Relaxed surfaces of CsCu3Se3 (P63/mcm)

Miller indices refer to the conventional cell with roughly a = 6.8 Å, c = 11.3 Å. A slab's termination, or an adsorbate's site, needn't be the most stable one. Unless it was free, the lattice is the bulk crystal's, which may come from another functional.

A (11-23) slab (8 Cs, 24 Cu and 24 Se atoms), relaxed in r2SCAN+rVV10 with the first 21 atoms held:
56
Lattice="11.8137 0 0 5.9069 15.9174 0 0 0 26.6254" pbc="T T F"
Se 3.948 5.541 11.896
Se 7.866 5.541 11.896
Se 11.814 5.552 11.882
Cs 11.814 9.341 12.109
Se 7.866 13.142 12.322
Se 11.814 13.131 12.336
Se 15.762 13.142 12.322
Cu 5.907 12.397 13.21
Cu 9.83 12.413 13.191
Cu 13.797 12.413 13.191
Cs 11.814 0.287 13.415
Cu 3.923 4.078 13.639
Cu 7.89 4.078 13.639
Cu 11.814 4.094 13.62
Se 1.959 3.349 14.508
Se 9.855 3.349 14.508
Se 5.907 3.36 14.495
Cs 5.907 7.149 14.721
Se 5.907 10.938 14.948
Se 9.855 10.95 14.935
Se 13.773 10.95 14.935
Se 9.817 6.327 8.33
Se 13.811 6.327 8.33
Se 5.907 7.571 8.881
Cs 11.814 2.7 9.088
Cu 11.814 6.28 9.421
Cu 3.953 6.55 9.482
Cu 7.861 6.55 9.482
Se 5.907 14.999 9.496
Cs 5.907 11.291 9.682
Se 9.821 15.619 10.152
Se 13.806 15.619 10.152
Cu 7.864 14.629 10.574
Cu 15.763 14.629 10.574
Cu 11.814 14.679 10.639
Cu 9.819 5.77 10.656
Cu 13.808 5.77 10.656
Cs 5.907 2.548 10.819
Cu 5.907 6.287 10.879
Cu 3.926 10.161 15.866
Cu 7.888 10.161 15.866
Cu 11.814 10.342 16.03
Cs 11.814 14.035 16.06
Cu 5.907 1.929 16.276
Cu 1.953 2.036 16.383
Cu 9.861 2.036 16.383
Se 3.903 1.012 16.72
Se 7.911 1.012 16.72
Cs 11.814 5.606 17.038
Cu 9.837 9.487 17.074
Cu 13.791 9.487 17.074
Cu 5.907 9.644 17.14
Se 11.814 1.996 17.49
Se 3.96 8.537 17.619
Se 7.854 8.537 17.619
Se 11.814 9.215 18.151
